Relaxed structures from a DFT study of WOCl4 adsorbed on bare C54-TiSi2(001)

They can include metastable forms and reference structures, such as a clean host or a free molecule. Learned potentials proposed many of the starting structures, and made any amorphous part.

A slab (4 Cl, 1 O, 64 Si, 32 Ti and 1 W atoms), relaxed in r2SCAN+rVV10 with the first 48 atoms held:
102
Lattice="12.5473 0 0 -1.763 12.492 0 0 0 27" pbc="T T F"
Si 4.962 0.254 5
Ti 2.242 0.781 5
Si 12.07 1.307 5
Si 9.447 1.816 5
Ti 6.727 2.342 5
Si 4.008 2.869 5
Si 1.384 3.377 5
Ti 11.212 3.904 5
Si 8.493 4.43 5
Si 5.869 4.939 5
Ti 3.15 5.465 5
Si 0.43 5.992 5
Si 10.354 6.5 5
Ti 7.635 7.027 5
Si 4.915 7.553 5
Si 2.292 8.062 5
Ti -0.428 8.588 5
Si 9.4 9.115 5
Si 6.776 9.623 5
Ti 4.057 10.15 5
Si 1.337 10.676 5
Si -1.286 11.184 5
Ti 8.542 11.711 5
Si 5.822 12.238 5
Ti 0 0 7.127
Si 9.828 0.527 7.127
Si 7.204 1.035 7.127
Ti 4.485 1.562 7.127
Si 1.765 2.088 7.127
Si 11.689 2.596 7.127
Ti 8.97 3.123 7.127
Si 6.25 3.65 7.127
Si 3.627 4.158 7.127
Ti 0.907 4.684 7.127
Si 10.735 5.211 7.127
Si 8.112 5.719 7.127
Ti 5.392 6.246 7.127
Si 2.673 6.773 7.127
Si 0.049 7.281 7.127
Ti 9.877 7.808 7.127
Si 7.157 8.334 7.127
Si 4.534 8.842 7.127
Ti 1.815 9.369 7.127
Si -0.905 9.896 7.127
Si 9.019 10.404 7.127
Ti 6.299 10.931 7.127
Si 3.58 11.457 7.127
Si 0.956 11.965 7.127
Ti -0.866 6.253 9.235
Si 6.31 7.289 9.242
Si 5.388 9.886 9.246
Si 3.541 0.53 9.27
Si 0.919 1.026 9.266
Ti 10.794 1.54 9.32
Si 8.078 2.041 9.272
Si 5.372 2.655 9.27
Ti 2.654 3.141 9.283
Si -0.033 3.708 9.29
Si 9.901 4.197 9.261
Ti 7.184 4.694 9.314
Si 4.463 5.195 9.292
Si 1.847 5.731 9.27
Si 8.951 6.761 9.315
Ti 3.602 7.81 9.316
Si 0.881 8.329 9.266
Si 10.831 8.79 9.288
Ti 8.11 9.35 9.27
Si 2.726 10.428 9.291
Ti 0.011 10.926 9.306
Si 9.874 11.413 9.255
Si 7.242 11.94 9.306
Ti 4.515 12.475 9.301
Si 5.785 1.358 11.31
Si 3.178 1.745 11.336
Si 10.274 3.003 11.32
Si 7.736 3.271 11.325
Si 6.66 6.176 11.328
Si 5.09 11.046 11.323
Si 11.284 0.024 11.363
Ti 0.397 2.364 11.37
Si 2.072 4.51 11.368
Si 4.103 6.384 11.395
Ti 1.382 7.049 11.416
Si 11.189 7.417 11.449
Si 8.578 8.041 11.423
Ti 5.841 8.593 11.387
Si 3.124 9.267 11.392
Si 0.575 9.545 11.377
Ti 10.386 10.076 11.402
Si 7.658 10.659 11.426
Si -0.461 12.377 11.398
Ti 8.523 0.813 11.491
Si -0.493 5.044 11.459
Ti 9.354 5.411 11.526
Ti 2.297 11.784 11.488
Ti 4.962 3.818 11.591
W 6.647 2.404 13.41
O 5.203 3.603 13.417
Cl 5.205 0.321 13.733
Cl 8.208 4.439 13.723
Cl 8.609 0.906 13.862
Cl 6.548 2.486 15.781

A slab (4 Cl, 1 O, 64 Si, 32 Ti and 1 W atoms), relaxed in r2SCAN+rVV10 with the first 48 atoms held:
102
Lattice="12.5473 0 0 -1.763 12.492 0 0 0 27" pbc="T T F"
Si 4.962 0.254 5
Ti 2.242 0.781 5
Si 12.07 1.307 5
Si 9.447 1.816 5
Ti 6.727 2.342 5
Si 4.008 2.869 5
Si 1.384 3.377 5
Ti 11.212 3.904 5
Si 8.493 4.43 5
Si 5.869 4.939 5
Ti 3.15 5.465 5
Si 0.43 5.992 5
Si 10.354 6.5 5
Ti 7.635 7.027 5
Si 4.915 7.553 5
Si 2.292 8.062 5
Ti -0.428 8.588 5
Si 9.4 9.115 5
Si 6.776 9.623 5
Ti 4.057 10.15 5
Si 1.337 10.676 5
Si -1.286 11.184 5
Ti 8.542 11.711 5
Si 5.822 12.238 5
Ti 0 0 7.127
Si 9.828 0.527 7.127
Si 7.204 1.035 7.127
Ti 4.485 1.562 7.127
Si 1.765 2.088 7.127
Si 11.689 2.596 7.127
Ti 8.97 3.123 7.127
Si 6.25 3.65 7.127
Si 3.627 4.158 7.127
Ti 0.907 4.684 7.127
Si 10.735 5.211 7.127
Si 8.112 5.719 7.127
Ti 5.392 6.246 7.127
Si 2.673 6.773 7.127
Si 0.049 7.281 7.127
Ti 9.877 7.808 7.127
Si 7.157 8.334 7.127
Si 4.534 8.842 7.127
Ti 1.815 9.369 7.127
Si -0.905 9.896 7.127
Si 9.019 10.404 7.127
Ti 6.299 10.931 7.127
Si 3.58 11.457 7.127
Si 0.956 11.965 7.127
Ti 6.284 0 9.246
Si 8.056 2.063 9.25
Ti 2.709 3.128 9.218
Ti 11.664 6.242 9.243
Ti 8.087 9.368 9.242
Si 3.543 0.529 9.306
Si 0.912 1.092 9.27
Si 5.423 2.581 9.298
Si -0.011 3.656 9.324
Si 9.891 4.182 9.254
Ti 7.197 4.684 9.345
Si 4.481 5.171 9.269
Si 1.841 5.698 9.3
Si 8.934 6.819 9.287
Si 6.302 7.311 9.251
Ti 3.606 7.822 9.328
Si 0.913 8.296 9.289
Si 10.825 8.798 9.29
Si 5.347 9.934 9.289
Si 2.715 10.455 9.296
Ti 0.015 10.922 9.312
Si 9.88 11.423 9.251
Si 7.244 11.917 9.285
Ti 10.744 1.559 9.351
Si 4.083 6.333 11.345
Si -0.475 12.395 11.316
Si 11.27 0.02 11.37
Ti 8.577 0.74 11.378
Si 5.789 1.268 11.381
Si 3.143 1.902 11.386
Si 10.258 3.104 11.378
Si 7.702 3.155 11.366
Si 2.308 4.362 11.42
Si -0.385 5.018 11.409
Ti 9.366 5.513 11.385
Si 6.635 6.188 11.361
Si 11.218 7.477 11.422
Si 8.536 8.168 11.443
Ti 5.77 8.606 11.399
Si 3.083 9.326 11.405
Si 0.536 9.438 11.393
Ti 10.405 10.118 11.4
Si 4.991 11.238 11.42
Ti 1.429 6.941 11.523
Si 7.638 10.565 11.45
Ti 0.5 2.391 11.62
Ti 4.933 3.847 11.554
Ti 2.195 11.838 11.595
O 0.796 2.411 13.502
W 2.518 3.019 13.596
Cl 3.425 0.55 13.867
Cl 4.971 3.722 13.912
Cl 1.943 5.376 14.016
Cl 2.556 2.888 15.957

A slab (4 Cl, 1 O, 64 Si, 32 Ti and 1 W atoms), relaxed in r2SCAN+rVV10 with the first 48 atoms held:
102
Lattice="12.5473 0 0 -1.763 12.492 0 0 0 27" pbc="T T F"
Si 4.962 0.254 5
Ti 2.242 0.781 5
Si 12.07 1.307 5
Si 9.447 1.816 5
Ti 6.727 2.342 5
Si 4.008 2.869 5
Si 1.384 3.377 5
Ti 11.212 3.904 5
Si 8.493 4.43 5
Si 5.869 4.939 5
Ti 3.15 5.465 5
Si 0.43 5.992 5
Si 10.354 6.5 5
Ti 7.635 7.027 5
Si 4.915 7.553 5
Si 2.292 8.062 5
Ti -0.428 8.588 5
Si 9.4 9.115 5
Si 6.776 9.623 5
Ti 4.057 10.15 5
Si 1.337 10.676 5
Si -1.286 11.184 5
Ti 8.542 11.711 5
Si 5.822 12.238 5
Ti 0 0 7.127
Si 9.828 0.527 7.127
Si 7.204 1.035 7.127
Ti 4.485 1.562 7.127
Si 1.765 2.088 7.127
Si 11.689 2.596 7.127
Ti 8.97 3.123 7.127
Si 6.25 3.65 7.127
Si 3.627 4.158 7.127
Ti 0.907 4.684 7.127
Si 10.735 5.211 7.127
Si 8.112 5.719 7.127
Ti 5.392 6.246 7.127
Si 2.673 6.773 7.127
Si 0.049 7.281 7.127
Ti 9.877 7.808 7.127
Si 7.157 8.334 7.127
Si 4.534 8.842 7.127
Ti 1.815 9.369 7.127
Si -0.905 9.896 7.127
Si 9.019 10.404 7.127
Ti 6.299 10.931 7.127
Si 3.58 11.457 7.127
Si 0.956 11.965 7.127
Si 5.402 2.608 9.249
Si 0.008 3.607 9.246
Ti 3.607 7.811 9.237
Si 10.787 8.871 9.239
Si 5.387 9.857 9.238
Si 3.58 0.492 9.25
Si 0.933 1.007 9.31
Ti 10.764 1.563 9.347
Si 8.044 2.065 9.289
Ti 2.728 3.101 9.29
Si 9.896 4.135 9.332
Ti 7.167 4.689 9.298
Si 4.461 5.271 9.286
Si 1.836 5.76 9.261
Ti 11.651 6.256 9.302
Si 8.946 6.765 9.281
Si 6.332 7.285 9.257
Si 0.877 8.333 9.331
Ti 8.089 9.365 9.271
Si 2.759 10.35 9.291
Ti 0.045 10.919 9.259
Si 9.853 11.471 9.266
Si 7.22 11.975 9.299
Ti 4.498 12.485 9.34
Si 3.159 1.599 11.348
Si 2.257 4.539 11.29
Si -0.257 4.933 11.32
Si 11.158 7.742 11.309
Si 5 10.976 11.322
Si 11.297 0.135 11.374
Si 5.713 1.502 11.36
Si 7.679 3.264 11.373
Ti 4.919 3.954 11.365
Si 6.625 6.101 11.354
Si 4.009 6.59 11.437
Si 8.571 7.983 11.378
Ti 5.862 8.587 11.41
Si 0.488 9.666 11.447
Ti 10.303 10.154 11.402
Si 7.585 10.717 11.37
Ti 2.299 11.65 11.388
Si -0.399 12.182 11.441
Ti 0.498 2.42 11.465
Ti 9.441 5.443 11.471
Ti 1.264 6.965 11.544
Si 3.083 8.982 11.451
Ti 8.456 0.748 11.57
Si 10.247 2.893 11.563
O 0.019 5.65 12.935
W 11.359 4.107 13.404
Cl 8.207 0.579 13.807
Cl 0.723 2.681 13.835
Cl 9.641 5.749 13.828
Cl 10.373 2.93 15.122

A slab (4 Cl, 1 O, 64 Si, 32 Ti and 1 W atoms), relaxed in rev-vdW-DF2 with the first 48 atoms held:
102
Lattice="12.6175 0 0 -1.7729 12.5619 0 0 0 27.1512" pbc="T T F"
Si 4.99 0.255 5.028
Ti 2.255 0.785 5.028
Si 12.138 1.314 5.028
Si 9.5 1.826 5.028
Ti 6.765 2.355 5.028
Si 4.03 2.885 5.028
Si 1.392 3.396 5.028
Ti 11.275 3.926 5.028
Si 8.541 4.455 5.028
Si 5.902 4.967 5.028
Ti 3.168 5.496 5.028
Si 0.432 6.026 5.028
Si 10.412 6.536 5.028
Ti 7.678 7.066 5.028
Si 4.942 7.595 5.028
Si 2.305 8.107 5.028
Ti -0.43 8.636 5.028
Si 9.453 9.166 5.028
Si 6.814 9.677 5.028
Ti 4.08 10.207 5.028
Si 1.344 10.736 5.028
Si -1.293 11.247 5.028
Ti 8.59 11.777 5.028
Si 5.855 12.306 5.028
Ti 0 0 7.167
Si 9.883 0.53 7.167
Si 7.244 1.041 7.167
Ti 4.51 1.571 7.167
Si 1.775 2.1 7.167
Si 11.755 2.611 7.167
Ti 9.02 3.141 7.167
Si 6.285 3.67 7.167
Si 3.647 4.181 7.167
Ti 0.912 4.71 7.167
Si 10.795 5.24 7.167
Si 8.157 5.751 7.167
Ti 5.422 6.281 7.167
Si 2.688 6.811 7.167
Si 0.049 7.322 7.167
Ti 9.932 7.852 7.167
Si 7.197 8.381 7.167
Si 4.559 8.892 7.167
Ti 1.825 9.421 7.167
Si -0.91 9.951 7.167
Si 9.069 10.462 7.167
Ti 6.334 10.992 7.167
Si 3.6 11.521 7.167
Si 0.961 12.032 7.167
Ti 6.307 0.002 9.295
Si 3.585 0.531 9.328
Si 0.892 1.087 9.322
Si 8.106 2.07 9.341
Si 5.463 2.554 9.333
Ti 2.738 3.144 9.319
Si 9.936 4.189 9.295
Si 4.512 5.223 9.312
Si 1.836 5.735 9.318
Ti -0.879 6.276 9.305
Si 9.011 6.816 9.31
Si 6.334 7.336 9.312
Si 0.919 8.365 9.301
Ti 8.116 9.413 9.335
Si 5.38 10.011 9.335
Si 2.736 10.496 9.343
Si 9.964 11.492 9.319
Si 7.249 12.043 9.32
Ti 10.817 1.577 9.367
Si -0.008 3.67 9.371
Ti 7.215 4.702 9.385
Ti 3.634 7.861 9.389
Si 10.852 8.874 9.363
Ti 0.027 10.977 9.359
Si 11.254 0.109 11.396
Si 3.208 1.765 11.404
Si 10.326 3.065 11.396
Ti 5.016 3.879 11.426
Si 2.209 4.53 11.43
Ti 9.441 5.49 11.443
Ti 1.385 7.045 11.447
Si 8.679 7.999 11.427
Ti 5.832 8.681 11.421
Si 0.517 9.495 11.402
Si 7.609 10.814 11.391
Si -0.446 12.385 11.382
Si 5.867 1.229 11.518
Si 7.74 3.252 11.456
Si -0.441 5.016 11.495
Si 6.695 6.194 11.459
Si 4.143 6.363 11.458
Si 11.263 7.545 11.498
Si 3.1 9.32 11.464
Ti 10.397 10.245 11.546
Si 4.967 11.344 11.526
Ti 8.64 0.764 11.575
Ti 2.2 11.812 11.579
Ti 0.448 2.265 11.656
W 0.019 0.124 13.498
O 0.372 1.982 13.492
Cl 10.12 0.712 13.787
Cl 0.682 11.959 13.815
Cl 10.27 10.274 13.915
Cl 0.034 0.228 15.877

A slab (4 Cl, 1 O, 64 Si, 32 Ti and 1 W atoms), relaxed in vdW-DF2 with the first 48 atoms held:
102
Lattice="12.8861 0 0 -1.8106 12.8293 0 0 0 27.729" pbc="T T F"
Si 5.096 0.261 5.135
Ti 2.303 0.802 5.135
Si 12.396 1.342 5.135
Si 9.702 1.865 5.135
Ti 6.909 2.405 5.135
Si 4.116 2.946 5.135
Si 1.421 3.468 5.135
Ti 11.515 4.009 5.135
Si 8.722 4.55 5.135
Si 6.028 5.072 5.135
Ti 3.235 5.613 5.135
Si 0.442 6.154 5.135
Si 10.634 6.676 5.135
Ti 7.841 7.217 5.135
Si 5.048 7.757 5.135
Si 2.354 8.28 5.135
Ti -0.44 8.82 5.135
Si 9.654 9.361 5.135
Si 6.959 9.883 5.135
Ti 4.166 10.424 5.135
Si 1.373 10.964 5.135
Si -1.321 11.486 5.135
Ti 8.773 12.027 5.135
Si 5.979 12.568 5.135
Ti 0 0 7.319
Si 10.093 0.541 7.319
Si 7.399 1.063 7.319
Ti 4.606 1.604 7.319
Si 1.813 2.144 7.319
Si 12.005 2.666 7.319
Ti 9.212 3.207 7.319
Si 6.419 3.749 7.319
Si 3.725 4.27 7.319
Ti 0.931 4.811 7.319
Si 11.025 5.352 7.319
Si 8.331 5.873 7.319
Ti 5.538 6.415 7.319
Si 2.745 6.956 7.319
Si 0.05 7.478 7.319
Ti 10.144 8.019 7.319
Si 7.35 8.559 7.319
Si 4.656 9.081 7.319
Ti 1.864 9.622 7.319
Si -0.929 10.163 7.319
Si 9.262 10.685 7.319
Ti 6.469 11.226 7.319
Si 3.677 11.766 7.319
Si 0.982 12.288 7.319
Ti 6.435 0.005 9.544
Si 3.649 0.571 9.524
Si 8.304 2.115 9.511
Si 5.524 2.649 9.454
Si -0.06 3.695 9.483
Si 10.214 4.222 9.527
Ti 7.386 4.824 9.545
Si 4.667 5.336 9.482
Si 1.801 5.951 9.452
Si 9.281 6.925 9.478
Si 6.399 7.444 9.548
Si 0.879 8.658 9.503
Si 11.064 9.086 9.512
Ti 8.268 9.605 9.529
Si 5.527 10.182 9.452
Ti 0.009 11.247 9.512
Si 7.385 12.305 9.489
Si 0.961 1.051 9.556
Ti 11.064 1.578 9.57
Ti 2.769 3.256 9.555
Ti -0.862 6.363 9.639
Ti 3.668 7.987 9.556
Si 2.792 10.675 9.552
Si 10.132 11.793 9.562
Si 0.76 4.747 11.544
Si 3.198 5.619 11.493
Si 5.9 1.543 11.587
Si 3.311 1.801 11.642
Si 7.954 3.334 11.611
Ti 5.198 4.006 11.603
Ti 9.61 5.546 11.646
Si 8.627 7.946 11.59
Ti 6.072 8.912 11.603
Si 7.753 11.095 11.58
Si 5.135 11.314 11.575
Si 10.506 3.071 11.674
Si 6.566 6.329 11.746
Ti 1.246 7.359 11.666
Si 11.259 7.924 11.71
Si 3.232 9.421 11.656
Si 0.626 9.919 11.666
Ti 10.63 10.471 11.74
Si 11.363 0.1 11.759
Ti 8.646 0.766 11.817
Ti 2.434 12.085 11.844
Si -0.326 12.49 11.778
Ti 0.342 2.178 11.878
Si 11.993 5.978 12.778
W -1.711 12.819 13.71
O 0.111 1.881 13.752
Cl 8.51 0.727 14.117
Cl 2.768 12.121 14.115
Cl 10.106 10.544 14.153
Cl -0.6 12.447 15.765

A slab (4 Cl, 1 O, 64 Si, 32 Ti and 1 W atoms), relaxed in optB88-vdW with the first 48 atoms held:
102
Lattice="12.6778 0 0 -1.7814 12.6219 0 0 0 27.2808" pbc="T T F"
Si 5.014 0.257 5.052
Ti 2.265 0.789 5.052
Si 12.195 1.321 5.052
Si 9.545 1.835 5.052
Ti 6.797 2.366 5.052
Si 4.05 2.899 5.052
Si 1.398 3.412 5.052
Ti 11.329 3.945 5.052
Si 8.581 4.476 5.052
Si 5.93 4.99 5.052
Ti 3.183 5.522 5.052
Si 0.434 6.054 5.052
Si 10.462 6.568 5.052
Ti 7.714 7.1 5.052
Si 4.966 7.632 5.052
Si 2.316 8.146 5.052
Ti -0.433 8.677 5.052
Si 9.498 9.21 5.052
Si 6.847 9.723 5.052
Ti 4.099 10.256 5.052
Si 1.351 10.787 5.052
Si -1.299 11.3 5.052
Ti 8.631 11.833 5.052
Si 5.883 12.365 5.052
Ti 0 0 7.201
Si 9.93 0.532 7.201
Si 7.279 1.046 7.201
Ti 4.532 1.578 7.201
Si 1.783 2.11 7.201
Si 11.811 2.623 7.201
Ti 9.063 3.156 7.201
Si 6.315 3.688 7.201
Si 3.665 4.201 7.201
Ti 0.916 4.733 7.201
Si 10.847 5.265 7.201
Si 8.196 5.779 7.201
Ti 5.448 6.311 7.201
Si 2.701 6.843 7.201
Si 0.049 7.357 7.201
Ti 9.98 7.889 7.201
Si 7.231 8.421 7.201
Si 4.581 8.934 7.201
Ti 1.834 9.466 7.201
Si -0.914 9.999 7.201
Si 9.113 10.512 7.201
Ti 6.364 11.045 7.201
Si 3.617 11.576 7.201
Si 0.966 12.089 7.201
Ti 6.337 0.003 9.33
Si 9.983 4.205 9.333
Ti -0.882 6.305 9.335
Si 9.055 6.851 9.348
Si 0.926 8.408 9.341
Si 3.603 0.535 9.368
Si 0.89 1.095 9.361
Ti 10.87 1.587 9.41
Si 8.147 2.076 9.381
Si 5.492 2.555 9.372
Ti 2.753 3.159 9.362
Si -0.008 3.694 9.418
Ti 7.249 4.727 9.44
Si 4.538 5.247 9.351
Si 1.844 5.759 9.358
Si 6.359 7.375 9.352
Ti 3.652 7.898 9.444
Si 10.904 8.909 9.408
Ti 8.154 9.458 9.38
Si 5.403 10.069 9.374
Si 2.746 10.551 9.384
Ti 0.026 11.027 9.403
Si 10.016 11.547 9.359
Si 7.279 12.101 9.359
Si 11.302 0.097 11.438
Si 3.231 1.767 11.447
Si 10.377 3.09 11.443
Ti 5.847 8.736 11.449
Si 7.631 10.873 11.432
Si -0.451 12.456 11.423
Si 7.789 3.247 11.499
Ti 5.049 3.887 11.451
Si 2.196 4.556 11.477
Ti 9.48 5.514 11.474
Si 6.721 6.266 11.515
Si 4.165 6.356 11.512
Ti 1.392 7.077 11.481
Si 11.33 7.559 11.55
Si 8.747 8.027 11.475
Si 3.107 9.388 11.509
Si 0.524 9.528 11.451
Ti 8.69 0.768 11.623
Si 5.897 1.204 11.587
Si -0.46 5.066 11.551
Ti 10.451 10.293 11.588
Si 4.982 11.438 11.599
Ti 2.196 11.869 11.627
Ti 0.445 2.276 11.697
W 0.014 0.126 13.543
O 0.356 1.99 13.535
Cl 10.159 0.72 13.845
Cl 0.677 12.017 13.876
Cl 10.311 10.325 13.963
Cl 0.027 0.234 15.928

The free adsorbate (4 Cl, 1 O and 1 W atoms), relaxed in optB88-vdW:
6
pbc="F F F"
W 0.086 0.011 -0.005
O 1.76 0.221 -0.096
Cl -0.699 0.922 -1.966
Cl -0.234 -1.039 2.018
Cl -0.651 1.931 1.027
Cl -0.262 -2.046 -0.977

A slab (64 Si and 32 Ti atoms), relaxed in vdW-DF2 with the first 48 atoms held:
96
Lattice="12.8861 0 0 -1.8106 12.8293 0 0 0 27.729" pbc="T T F"
Si 5.096 0.261 5.135
Ti 2.303 0.802 5.135
Si 12.396 1.342 5.135
Si 9.702 1.865 5.135
Ti 6.909 2.405 5.135
Si 4.116 2.946 5.135
Si 1.421 3.468 5.135
Ti 11.515 4.009 5.135
Si 8.722 4.55 5.135
Si 6.028 5.072 5.135
Ti 3.235 5.613 5.135
Si 0.442 6.154 5.135
Si 10.634 6.676 5.135
Ti 7.841 7.217 5.135
Si 5.048 7.757 5.135
Si 2.354 8.28 5.135
Ti -0.44 8.82 5.135
Si 9.654 9.361 5.135
Si 6.959 9.883 5.135
Ti 4.166 10.424 5.135
Si 1.373 10.964 5.135
Si -1.321 11.486 5.135
Ti 8.773 12.027 5.135
Si 5.979 12.568 5.135
Ti 0 0 7.319
Si 10.093 0.541 7.319
Si 7.399 1.063 7.319
Ti 4.606 1.604 7.319
Si 1.813 2.144 7.319
Si 12.005 2.666 7.319
Ti 9.212 3.207 7.319
Si 6.419 3.749 7.319
Si 3.725 4.27 7.319
Ti 0.931 4.811 7.319
Si 11.025 5.352 7.319
Si 8.331 5.873 7.319
Ti 5.538 6.415 7.319
Si 2.745 6.956 7.319
Si 0.05 7.478 7.319
Ti 10.144 8.019 7.319
Si 7.35 8.559 7.319
Si 4.656 9.081 7.319
Ti 1.864 9.622 7.319
Si -0.929 10.163 7.319
Si 9.262 10.685 7.319
Ti 6.469 11.226 7.319
Si 3.677 11.766 7.319
Si 0.982 12.288 7.319
Si 0.972 1.047 9.445
Si 10.104 11.783 9.444
Si 3.649 0.558 9.499
Ti 11.077 1.565 9.518
Si 8.264 2.209 9.502
Si 5.55 2.631 9.471
Si -0.012 3.709 9.547
Si 10.226 4.149 9.509
Si 4.65 5.348 9.47
Si 1.74 5.913 9.489
Si 9.333 6.914 9.487
Si 6.427 7.48 9.471
Si 0.848 8.68 9.51
Si 11.089 9.121 9.548
Si 5.527 10.197 9.471
Si 2.811 10.621 9.502
Ti -0.002 11.265 9.518
Si 7.426 12.271 9.499
Ti 6.443 0 9.553
Ti 2.777 3.244 9.573
Ti 7.369 4.86 9.631
Ti 3.706 7.969 9.629
Ti 8.299 9.584 9.574
Ti -0.906 6.417 9.694
Si 2.954 5.46 11.525
Si 8.124 7.37 11.526
Ti 8.55 0.759 11.582
Si 3.202 1.675 11.648
Ti 0.332 2.094 11.625
Ti 5.032 3.94 11.563
Ti 9.859 5.458 11.646
Ti 1.224 7.372 11.648
Ti 6.044 8.889 11.564
Ti 10.744 10.741 11.626
Si 7.874 11.154 11.648
Ti 2.528 12.07 11.581
Si 5.822 1.529 11.678
Si 7.896 3.337 11.681
Si 5.533 6.416 11.746
Si 3.179 9.493 11.68
Si 5.256 11.301 11.677
Si 0.234 4.748 11.762
Si 10.816 8.086 11.762
Si 10.399 2.8 11.873
Si 0.678 10.028 11.872
Si 11.125 0.539 12.082
Si -0.046 12.29 12.086
Si -0.905 6.424 12.95
